Relaxed point defects in ThZr2N4 (Cmcm)

Each is one defect in a periodic cell, named by the atoms that it adds and removes. Nearby atoms may have rearranged, and its site needn't be the most stable one. Unless it was free, the lattice is the bulk crystal's, which may come from another functional.

N in place of one Th atom (N41Th9Zr20, charge -3), loosely relaxed in r2SCAN:
70
Lattice="-8.2228 -5.3714 0 8.2228 -5.3714 0 0 0 10.7694" pbc="T T T"
N -3.191 -5.412 0.036
N 3.217 -5.385 0.002
Zr -4.88 -3.905 0.728
Zr -1.599 -3.93 0.7
Zr 1.617 -3.93 0.709
Zr 4.859 -3.963 0.79
Zr 0.088 -9.222 0.91
N 1.764 -7.946 1.137
N -3.31 -2.478 1.171
N 0.007 -2.483 1.178
N 3.294 -2.494 1.186
N -1.714 -8.071 1.47
N 0.018 -10.408 2.689
N -1.011 -7.676 2.688
Th 2.939 -6.503 2.689
Th -3.084 -6.343 2.689
N 4.851 -4.979 2.689
N -4.924 -4.896 2.69
N 1.734 -4.62 2.689
N -1.794 -4.519 2.689
Th -1.745 -1.279 2.684
Th 1.725 -1.267 2.687
N -1.713 -8.063 3.925
N 1.759 -7.949 4.241
N -3.31 -2.479 4.208
N 0.006 -2.488 4.203
N 3.297 -2.494 4.192
Zr 0.087 -9.222 4.469
Zr 4.852 -3.964 4.586
Zr -4.878 -3.906 4.652
Zr -1.599 -3.927 4.682
Zr 1.61 -3.932 4.672
N -3.197 -5.408 5.349
N -6.558 -5.38 5.396
N 3.223 -5.387 5.378
N 6.564 -5.411 5.396
N -0.002 -5.308 5.578
Zr -4.937 -6.815 6.082
Zr -1.608 -6.771 6.144
Zr 1.64 -6.801 6.108
Zr 4.964 -6.791 6.089
Zr -0.006 -1.346 6.063
N -3.241 -8.248 6.548
N -0.02 -8.238 6.521
N 3.322 -8.278 6.632
N -1.659 -2.838 6.635
N 1.682 -2.841 6.632
Th -1.643 -9.555 8.075
Th 1.668 -9.569 8.079
N -1.65 -5.926 8.072
N 1.681 -5.881 8.075
N -4.902 -5.834 8.076
N 4.926 -5.814 8.075
Th 0.019 -4.154 8.074
Th 3.287 -4.186 8.078
Th -3.272 -4.14 8.074
N 0.01 -0.457 8.074
N 3.326 -8.28 9.514
N -1.656 -2.834 9.514
N 1.679 -2.84 9.515
N -3.243 -8.254 9.599
N -0.022 -8.242 9.629
Zr -1.608 -6.764 9.993
Zr 1.643 -6.799 10.038
Zr -4.939 -6.811 10.062
Zr 4.969 -6.791 10.058
Zr -0.005 -1.343 10.084
N -0.004 -5.306 10.564
N -6.556 -5.382 10.761
N 6.564 -5.413 10.759

N in place of one Th atom (N41Th9Zr20, charge -2, atomic moments summing to 0.7 μB), loosely relaxed in r2SCAN:
70
Lattice="-8.2228 -5.3714 0 8.2228 -5.3714 0 0 0 10.7694" pbc="T T T"
N -3.199 -5.412 0.042
N 3.23 -5.367 0.019
Zr -4.869 -3.896 0.725
Zr -1.598 -3.936 0.715
Zr 1.593 -3.933 0.713
Zr 4.826 -3.977 0.774
Zr 0.129 -9.225 0.896
N 1.763 -7.943 1.141
N -3.296 -2.49 1.176
N 0.001 -2.485 1.18
N 3.293 -2.495 1.184
N -1.705 -8.019 1.501
N 0.023 -10.414 2.689
N -0.995 -7.87 2.693
Th 2.936 -6.498 2.693
Th -3.147 -6.338 2.692
N 4.866 -4.955 2.689
N -4.937 -4.898 2.689
N -1.774 -4.592 2.688
N 1.722 -4.632 2.689
Th -1.744 -1.255 2.691
Th 1.699 -1.278 2.69
N -1.705 -8.014 3.889
N 1.76 -7.946 4.239
N -3.297 -2.492 4.203
N 0.001 -2.49 4.201
N 3.296 -2.495 4.195
Zr 0.129 -9.224 4.48
Zr 4.823 -3.98 4.605
Zr -4.869 -3.897 4.657
Zr -1.599 -3.933 4.666
Zr 1.588 -3.936 4.67
N -3.204 -5.409 5.338
N -6.57 -5.366 5.388
N 3.234 -5.367 5.363
N 6.554 -5.401 5.395
N 0 -5.304 5.587
Zr -4.936 -6.812 6.082
Zr 1.644 -6.799 6.113
Zr 4.98 -6.804 6.095
Zr -0.007 -1.347 6.064
Zr -1.604 -6.763 6.154
N -3.242 -8.24 6.54
N -0.018 -8.224 6.516
N 3.326 -8.27 6.63
N -1.655 -2.833 6.63
N 1.676 -2.834 6.628
Th -1.643 -9.556 8.074
Th 1.668 -9.571 8.074
N -1.649 -5.922 8.073
N 1.692 -5.874 8.075
N -4.902 -5.828 8.076
N 4.923 -5.813 8.075
Th 3.289 -4.175 8.078
Th -3.276 -4.142 8.071
Th 0.025 -4.142 8.074
N 0.009 -0.455 8.074
N 3.327 -8.272 9.517
N -1.655 -2.83 9.517
N 1.674 -2.832 9.52
N -3.242 -8.245 9.607
N -0.018 -8.23 9.634
Zr -1.602 -6.758 9.987
Zr 1.648 -6.797 10.033
Zr -4.938 -6.812 10.062
Zr 4.982 -6.803 10.05
Zr -0.007 -1.35 10.082
N -0.001 -5.304 10.557
N -6.569 -5.367 10.762
N 6.553 -5.402 10.76

N in place of one Zr atom (N41Th10Zr19, charge +1), loosely relaxed in r2SCAN:
70
Lattice="-8.2228 -5.3714 0 8.2228 -5.3714 0 0 0 10.7694" pbc="T T T"
N -3.275 -5.418 0.069
N 3.276 -5.415 0.066
N 0.002 -8.184 0.434
Zr -4.987 -4.041 0.652
Zr 4.986 -4.042 0.653
Zr -1.651 -3.901 0.746
Zr 1.652 -3.899 0.748
N -1.17 -7.984 1.047
N 1.171 -7.992 1.05
N -3.337 -2.55 1.201
N 3.339 -2.552 1.202
N 0.001 -2.465 1.233
Th -3.332 -6.505 2.688
Th 3.333 -6.505 2.688
N -4.93 -4.858 2.669
N -1.665 -4.902 2.706
N 1.665 -4.902 2.707
N 4.927 -4.856 2.67
Th 1.628 -1.153 2.737
Th -1.628 -1.15 2.726
Th 0.002 -6.552 2.844
N 0 -10.385 2.892
N -1.658 -7.855 4.164
N 1.667 -7.854 4.163
N -3.31 -2.483 4.166
N 0.002 -2.529 4.2
N 3.314 -2.483 4.168
Zr 0 -9.392 4.67
Zr -4.928 -3.893 4.66
Zr -1.638 -3.939 4.669
Zr 1.633 -3.94 4.672
Zr 4.927 -3.886 4.66
N 0 -5.411 5.312
N -6.571 -5.366 5.427
N 6.573 -5.364 5.432
N -3.293 -5.346 5.399
N 3.295 -5.346 5.401
Zr -4.925 -6.765 6.091
Zr -1.623 -6.843 6.125
Zr 1.632 -6.847 6.126
Zr 4.935 -6.765 6.089
Zr 0.003 -1.48 6.123
N -3.278 -8.235 6.596
N 3.276 -8.237 6.595
N -1.651 -2.863 6.597
N 1.65 -2.863 6.599
N -0.002 -8.225 6.702
Th -3.291 -4.162 7.973
Th 3.294 -4.162 7.981
Th -1.668 -9.638 8.133
Th 1.674 -9.638 8.134
N -4.884 -5.874 8.056
N 4.889 -5.871 8.054
N -1.646 -5.827 8.076
N 1.65 -5.828 8.077
N 0.002 -0.517 8.135
Th 0.001 -4.079 8.224
N -3.206 -8.264 9.561
N 3.211 -8.263 9.562
N -1.669 -2.904 9.561
N 1.666 -2.902 9.563
N 0.001 -8.256 9.829
Zr -1.74 -6.677 9.938
Zr 1.739 -6.676 9.94
Zr -4.962 -6.892 10.033
Zr 4.962 -6.891 10.034
Zr -0.001 -1.232 10.198
N -6.409 -5.465 10.654
N 6.411 -5.471 10.668
N 0.002 -5.312 10.686

N in place of one Zr atom (N41Th10Zr19, charge -1), loosely relaxed in r2SCAN:
70
Lattice="-8.2228 -5.3714 0 8.2228 -5.3714 0 0 0 10.7694" pbc="T T T"
N 3.257 -5.417 0.047
N 0.421 -8.64 0.338
Zr -4.919 -4.043 0.626
Zr -1.616 -3.864 0.748
Zr 5.103 -3.902 0.75
Zr 1.72 -3.93 0.752
N 1.406 -7.959 0.965
N -3.314 -2.518 1.202
N 3.278 -2.532 1.204
N -0.002 -2.449 1.233
N -1.89 -7.629 1.287
Th -0.068 -6.663 2.634
Th 3.292 -6.552 2.638
Th -3.348 -6.505 2.716
N 1.629 -4.958 2.68
N -1.638 -4.894 2.707
N 4.907 -4.903 2.708
N -4.973 -4.776 2.658
Th 1.631 -1.104 2.657
Th -1.642 -1.165 2.757
N -0.02 -10.372 2.899
N -1.636 -7.896 4.208
N 1.641 -7.868 4.152
N -3.31 -2.497 4.178
N -0.008 -2.533 4.197
N 3.28 -2.523 4.169
Zr 1.618 -3.93 4.627
Zr -0.023 -9.352 4.677
Zr -1.633 -3.98 4.67
Zr -4.938 -3.886 4.664
Zr 4.914 -3.909 4.667
N -3.301 -5.371 5.381
N -0.021 -5.396 5.376
N 3.275 -5.36 5.401
N 6.557 -5.386 5.419
N -6.565 -5.365 5.455
Zr -4.936 -6.779 6.075
Zr 1.631 -6.796 6.081
Zr 4.928 -6.798 6.11
Zr -0.006 -1.47 6.123
Zr -1.621 -6.834 6.156
N -3.292 -8.241 6.601
N 3.262 -8.232 6.6
N -1.662 -2.864 6.611
N 1.629 -2.861 6.584
N 0.012 -8.229 6.707
N -4.903 -5.891 8.042
N 1.649 -5.79 8.035
Th 3.294 -4.152 7.968
Th 1.674 -9.613 8.062
N -1.645 -5.852 8.106
N 4.898 -5.861 8.066
Th -3.275 -4.206 8.084
N 0.001 -0.499 8.132
Th -1.665 -9.611 8.157
Th -0.011 -4.101 8.181
N 3.226 -8.255 9.528
N 1.681 -2.924 9.545
N -3.186 -8.282 9.565
N -1.632 -2.866 9.573
N 0.161 -8.26 9.819
Zr 1.763 -6.66 9.905
Zr -4.971 -6.889 10.008
Zr 4.961 -6.816 10.053
Zr -1.712 -6.727 10.12
Zr -0.014 -1.223 10.198
N -6.38 -5.505 10.708
N -0.012 -5.358 10.748
N 6.438 -5.434 10.658
N -3.287 -5.322 10.715

N in place of one Zr atom (N41Th10Zr19, charge -3), loosely relaxed in r2SCAN:
70
Lattice="-8.2228 -5.3714 0 8.2228 -5.3714 0 0 0 10.7694" pbc="T T T"
N 0.015 -5.451 0.021
N 3.266 -5.408 0.014
Zr -5.021 -4.014 0.678
Zr 1.719 -3.978 0.693
Zr -1.725 -3.92 0.7
Zr 5.097 -3.915 0.713
N 1.017 -8.56 1.064
N -1.905 -7.656 1.23
N -3.26 -2.52 1.212
N -0.021 -2.473 1.214
N 3.267 -2.539 1.194
N 1.869 -7.702 1.369
Th -0.066 -6.614 2.566
Th -3.346 -6.544 2.682
Th 3.337 -6.46 2.747
N -5.003 -4.855 2.668
N -1.66 -4.896 2.691
N 1.62 -4.886 2.694
N 4.972 -4.82 2.704
Th -1.651 -1.186 2.668
Th 1.619 -1.211 2.659
N -0.01 -10.425 2.876
N 1.624 -7.896 4.137
N -1.643 -7.9 4.178
N -3.317 -2.533 4.182
N -0.018 -2.546 4.182
N 3.281 -2.53 4.18
Zr -0.021 -9.329 4.63
Zr -1.662 -3.959 4.647
Zr -4.954 -3.921 4.644
Zr 1.61 -3.955 4.651
Zr 4.933 -3.917 4.681
N 3.282 -5.394 5.331
N -3.316 -5.384 5.352
N -0.022 -5.383 5.384
N -6.576 -5.387 5.457
N 6.548 -5.383 5.457
Zr -4.945 -6.804 6.087
Zr -1.632 -6.811 6.132
Zr 1.614 -6.843 6.086
Zr 4.925 -6.827 6.116
Zr -0.013 -1.445 6.089
N -3.295 -8.245 6.603
N -0.005 -8.217 6.609
N 3.246 -8.243 6.591
N -1.667 -2.868 6.59
N 1.627 -2.878 6.59
N 1.628 -5.83 8.042
Th -1.659 -9.615 8.119
Th 1.634 -9.637 8.101
N -4.902 -5.912 8.055
N 4.87 -5.896 8.066
N -1.653 -5.829 8.061
Th -3.299 -4.211 8.113
Th 3.282 -4.169 8.078
Th -0.026 -4.104 8.11
N -0.023 -0.546 8.099
N 0.021 -8.14 9.425
N -3.208 -8.338 9.516
N -1.688 -2.955 9.536
N 1.654 -2.974 9.524
N 3.172 -8.298 9.556
Zr 1.565 -6.795 9.865
Zr -4.922 -6.83 10.041
Zr -1.61 -6.843 10.056
Zr 4.882 -6.799 10.068
Zr -0.002 -1.295 10.167
N -6.465 -5.584 10.622
N 6.425 -5.497 10.7
N -3.333 -5.341 10.712

N in place of one Zr atom (N41Th10Zr19, charge -2, atomic moments summing to 0.7 μB), loosely relaxed in r2SCAN:
70
Lattice="-8.2228 -5.3714 0 8.2228 -5.3714 0 0 0 10.7694" pbc="T T T"
N 0.015 -5.423 0.011
N 3.252 -5.446 0.053
Zr -4.888 -4.097 0.628
Zr 1.746 -3.998 0.702
Zr -1.645 -3.897 0.702
Zr 5.113 -3.901 0.736
N 0.823 -8.59 1.006
N 3.279 -2.554 1.193
N -3.29 -2.544 1.202
N -0.023 -2.464 1.217
N 1.72 -7.848 1.319
N -1.893 -7.64 1.259
Th 1.628 -1.181 2.633
Th -0.094 -6.563 2.676
Th -3.353 -6.539 2.696
Th 3.328 -6.499 2.714
N -1.662 -4.873 2.702
N 1.629 -4.919 2.691
N 4.95 -4.855 2.708
N -4.991 -4.832 2.652
Th -1.645 -1.185 2.704
N -0.01 -10.414 2.867
N 1.626 -7.878 4.123
N -1.645 -7.89 4.182
N -3.322 -2.515 4.178
N -0.013 -2.538 4.183
N 3.282 -2.531 4.173
Zr -0.025 -9.343 4.636
Zr -4.951 -3.919 4.646
Zr 1.615 -3.935 4.644
Zr -1.662 -3.956 4.661
Zr 4.926 -3.919 4.674
N -0.028 -5.396 5.338
N -3.323 -5.374 5.352
N 3.283 -5.378 5.363
N 6.555 -5.383 5.438
N -6.576 -5.374 5.454
Zr -4.94 -6.795 6.085
Zr -1.628 -6.82 6.14
Zr 1.616 -6.835 6.074
Zr 4.924 -6.82 6.114
Zr -0.011 -1.449 6.096
N -3.295 -8.243 6.599
N -0.004 -8.217 6.604
N 3.247 -8.24 6.587
N -1.664 -2.866 6.596
N 1.626 -2.877 6.583
N -4.9 -5.909 8.049
N 1.623 -5.83 8.039
Th 3.287 -4.19 8.021
Th -1.655 -9.61 8.133
Th 1.64 -9.627 8.082
N 4.875 -5.899 8.073
N -1.648 -5.819 8.064
Th -3.292 -4.211 8.1
Th -0.021 -4.09 8.135
N -0.014 -0.536 8.114
N 0.016 -8.132 9.422
N -3.195 -8.321 9.535
N 1.69 -2.971 9.53
N -1.645 -2.917 9.548
N 3.177 -8.298 9.562
Zr 1.557 -6.795 9.849
Zr -4.957 -6.902 10.003
Zr -1.618 -6.834 10.067
Zr 4.869 -6.801 10.081
Zr -0.038 -1.257 10.185
N -6.405 -5.555 10.68
N 6.428 -5.486 10.692
N -3.303 -5.327 10.713

Th in place of one N atom (N39Th11Zr20, charge +7), loosely relaxed in r2SCAN:
70
Lattice="-8.2228 -5.3714 0 8.2228 -5.3714 0 0 0 10.7694" pbc="T T T"
N -3.256 -5.412 0.007
N -0.012 -5.374 0.017
N 3.29 -5.36 0.007
N 6.642 -5.32 0.02
Zr 0.148 -9.192 0.261
Zr -1.661 -4.067 0.55
Zr 4.768 -3.908 0.561
Zr -4.955 -3.925 0.745
Zr 1.592 -3.941 0.674
N -1.602 -7.948 1.242
N 1.6 -7.906 1.191
N -3.324 -2.54 1.197
N 0.043 -2.499 1.208
N 3.262 -2.479 1.229
Th -1.188 -9.581 2.69
Th -3.28 -6.461 2.692
Th 3.311 -6.495 2.686
Th 0.029 -6.384 2.693
N -5.005 -4.958 2.692
N 1.686 -4.863 2.692
N 5.042 -4.829 2.688
N -1.653 -4.67 2.691
Th -1.704 -1.901 2.693
Th 1.687 -1.348 2.698
N -1.602 -7.948 4.143
N 1.598 -7.907 4.195
N -3.324 -2.546 4.189
N 0.04 -2.505 4.18
N 3.264 -2.478 4.153
Zr -4.953 -3.922 4.639
Zr 1.587 -3.941 4.715
Zr -1.661 -4.066 4.836
Zr 4.767 -3.906 4.823
Zr 0.147 -9.187 5.12
N -3.257 -5.407 5.389
N -0.009 -5.372 5.368
N 3.292 -5.358 5.382
N 6.638 -5.327 5.365
N -6.564 -5.331 5.479
Zr -4.99 -6.782 6.13
Zr 4.952 -6.828 6.117
Zr -0.024 -1.434 6.109
Zr -1.71 -6.798 6.203
Zr 1.734 -6.748 6.169
N -3.292 -8.224 6.601
N 3.311 -8.208 6.577
N -1.645 -2.858 6.615
N 1.643 -2.866 6.6
N 0.041 -8.158 6.742
Th 1.726 -9.614 8.078
N -4.895 -5.899 8.077
N 4.923 -5.882 8.079
N -1.652 -5.848 8.078
N 1.662 -5.826 8.079
Th 6.552 -4.279 8.075
Th -3.298 -4.159 8.076
Th 0.016 -4.154 8.075
Th 3.283 -4.161 8.071
N 0.006 -0.47 8.079
N 0.04 -8.159 9.411
N -1.642 -2.858 9.54
N -3.293 -8.228 9.551
N 3.314 -8.207 9.576
N 1.641 -2.863 9.554
Zr -1.709 -6.796 9.948
Zr -4.99 -6.785 10.02
Zr 1.732 -6.751 9.985
Zr 4.951 -6.836 10.035
Zr -0.02 -1.441 10.045
N -6.561 -5.329 10.678

Zr in place of one N atom (N39Th10Zr21, charge +5), loosely relaxed in r2SCAN:
70
Lattice="-8.2228 -5.3714 0 8.2228 -5.3714 0 0 0 10.7694" pbc="T T T"
N -6.6 -5.386 0.046
N 6.604 -5.385 0.042
N 0.002 -5.237 0.062
Zr -1.917 -4.018 0.48
Zr 1.918 -4.018 0.481
Zr -0.002 -9.388 0.656
Zr -5.013 -3.889 0.707
Zr 5.012 -3.89 0.709
N -1.646 -7.854 1.219
N 1.65 -7.853 1.22
N -3.312 -2.496 1.192
N 3.319 -2.494 1.189
Zr 0.001 -3.677 2.458
N -0.003 -10.17 2.696
Th -0.001 -6.863 2.694
Th -3.284 -6.569 2.732
Th 3.279 -6.572 2.732
Th -6.495 -6.377 2.722
Th 6.488 -6.384 2.721
N -4.885 -4.851 2.698
N 4.885 -4.851 2.697
N -1.593 -4.829 2.714
N 1.6 -4.822 2.715
N 0.002 -2.509 4.097
N -1.652 -7.857 4.185
N 1.654 -7.858 4.185
N -3.313 -2.479 4.193
N 3.318 -2.479 4.195
Zr -0.001 -9.355 4.741
Zr -4.961 -3.895 4.694
Zr 4.962 -3.895 4.692
Zr -1.781 -3.948 4.836
Zr 1.781 -3.946 4.836
N -6.593 -5.369 5.356
N 6.593 -5.367 5.358
N -3.295 -5.342 5.424
N 3.296 -5.343 5.423
N 0.001 -5.356 5.515
Zr -4.902 -6.79 6.125
Zr -1.607 -6.805 6.14
Zr 1.609 -6.803 6.141
Zr 4.905 -6.791 6.125
Zr 0.001 -1.443 6.145
N -3.281 -8.241 6.614
N 0 -8.244 6.622
N 3.282 -8.24 6.613
N -1.631 -2.835 6.601
N 1.633 -2.833 6.601
Th -1.65 -9.549 8.064
Th 1.652 -9.547 8.062
N -4.95 -5.858 8.074
N -1.66 -5.853 8.094
N 1.664 -5.855 8.094
N 4.954 -5.86 8.074
Th -3.318 -4.203 8.05
Th 0.001 -4.239 8.074
Th 3.319 -4.203 8.051
N 0.003 -0.513 8.088
N -1.641 -2.845 9.55
N 1.644 -2.844 9.55
N -3.247 -8.204 9.557
N 0.001 -8.219 9.553
N 3.249 -8.203 9.557
Zr 0 -1.424 9.935
Zr -1.628 -6.86 10.005
Zr 1.627 -6.86 10.007
Zr -4.927 -6.792 10.025
Zr 4.928 -6.793 10.024
N -3.348 -5.329 10.693
N 3.351 -5.327 10.691

Zr in place of one N atom (N39Th10Zr21, charge +7), loosely relaxed in r2SCAN:
70
Lattice="-8.2228 -5.3714 0 8.2228 -5.3714 0 0 0 10.7694" pbc="T T T"
N -6.657 -5.356 0.049
N -3.302 -5.38 0.003
N -0.004 -5.395 0.021
N 3.232 -5.43 0.013
Zr -0.145 -9.234 0.338
Zr 1.638 -4.055 0.597
Zr -4.785 -3.935 0.554
Zr -1.607 -3.945 0.685
Zr 4.933 -3.938 0.738
N -1.633 -7.919 1.195
N -3.263 -2.492 1.226
N -0.04 -2.522 1.214
N 3.277 -2.534 1.218
N 1.591 -7.984 1.25
Zr 1.4 -9.387 2.693
Th -3.321 -6.522 2.685
Th 3.276 -6.463 2.684
Th -0.044 -6.42 2.687
N 4.987 -4.954 2.691
N -1.707 -4.89 2.689
N -5.069 -4.813 2.687
N 1.642 -4.746 2.688
Th 1.674 -1.732 2.685
Th -1.677 -1.322 2.686
N 1.592 -7.973 4.129
N -1.627 -7.913 4.184
N -3.263 -2.488 4.152
N -0.037 -2.522 4.164
N 3.28 -2.535 4.159
Zr 4.929 -3.934 4.641
Zr -1.602 -3.943 4.697
Zr 1.638 -4.049 4.783
Zr -4.781 -3.93 4.825
Zr -0.146 -9.224 5.041
N -6.655 -5.352 5.335
N -3.302 -5.376 5.382
N -0.005 -5.389 5.36
N 3.239 -5.423 5.369
N 6.548 -5.345 5.451
Zr -4.971 -6.848 6.12
Zr 4.98 -6.797 6.127
Zr 0.013 -1.45 6.107
Zr -1.743 -6.771 6.15
Zr 1.691 -6.792 6.182
N -3.34 -8.226 6.572
N 3.276 -8.235 6.594
N -1.656 -2.882 6.596
N 1.628 -2.873 6.608
N -0.05 -8.22 6.699
Th 1.643 -9.637 8.072
N -4.95 -5.885 8.077
N -1.67 -5.866 8.076
N 1.635 -5.891 8.075
N 4.893 -5.903 8.076
Th 6.502 -4.251 8.071
Th -3.292 -4.184 8.072
Th -0.025 -4.178 8.065
Th 3.275 -4.186 8.066
N -0.014 -0.491 8.076
N -0.052 -8.226 9.45
N 1.627 -2.88 9.538
N -3.346 -8.234 9.577
N 3.276 -8.243 9.555
N -1.655 -2.882 9.551
Zr -4.973 -6.851 10.024
Zr -1.742 -6.774 9.998
Zr 1.688 -6.797 9.964
Zr 4.981 -6.804 10.019
Zr 0.012 -1.459 10.039
N 6.545 -5.35 10.703

Zr in place of one N atom (N39Th10Zr21, charge +6, atomic moments summing to 0.5 μB), loosely relaxed in r2SCAN:
70
Lattice="-8.2228 -5.3714 0 8.2228 -5.3714 0 0 0 10.7694" pbc="T T T"
N -6.64 -5.359 0.01
N -0.002 -5.394 0.021
N 3.234 -5.425 0.014
Zr -0.157 -9.253 0.361
Zr -4.78 -3.935 0.545
Zr 1.639 -4.047 0.613
Zr -1.61 -3.933 0.701
Zr 4.919 -3.933 0.723
N 1.588 -7.972 1.241
N -1.648 -7.908 1.188
N -3.27 -2.5 1.213
N -0.033 -2.518 1.21
N 3.277 -2.537 1.209
Zr 1.435 -9.376 2.696
Th -3.312 -6.544 2.686
Th 3.297 -6.473 2.688
Th -0.048 -6.436 2.688
N -1.702 -4.896 2.688
N 4.982 -4.934 2.69
N -5.036 -4.849 2.685
N 1.642 -4.777 2.689
Th 1.674 -1.696 2.688
Th -1.652 -1.258 2.685
N 1.589 -7.959 4.139
N -1.644 -7.902 4.19
N -3.275 -2.497 4.161
N -0.033 -2.522 4.166
N 3.281 -2.534 4.165
Zr -1.605 -3.931 4.676
Zr 4.918 -3.93 4.652
Zr 1.637 -4.045 4.763
Zr -4.774 -3.932 4.832
Zr -0.157 -9.244 5.017
N -6.643 -5.357 5.354
N -3.298 -5.372 5.396
N -0.004 -5.383 5.371
N 3.236 -5.417 5.373
N 6.539 -5.35 5.45
Zr -4.977 -6.846 6.119
Zr -1.736 -6.776 6.145
Zr 4.976 -6.801 6.124
Zr 0.012 -1.459 6.111
Zr 1.676 -6.801 6.178
N -3.339 -8.232 6.581
N 3.271 -8.236 6.6
N -1.654 -2.882 6.594
N 1.628 -2.879 6.605
N -0.052 -8.23 6.688
Th -1.715 -9.617 8.076
Th 1.638 -9.64 8.081
N -4.948 -5.885 8.074
N -1.671 -5.861 8.074
N 1.632 -5.89 8.073
N 4.893 -5.901 8.074
Th -3.295 -4.191 8.077
Th -0.027 -4.18 8.076
Th 3.276 -4.188 8.074
N -0.019 -0.497 8.073
N -0.051 -8.227 9.464
N 3.269 -8.238 9.547
N 1.627 -2.884 9.539
N -3.337 -8.233 9.565
N -1.654 -2.882 9.551
Zr -4.976 -6.844 10.024
Zr -1.733 -6.778 10.001
Zr 1.671 -6.799 9.969
Zr 4.973 -6.803 10.022
Zr 0.012 -1.466 10.032
N 6.538 -5.354 10.702
N -3.299 -5.378 10.763
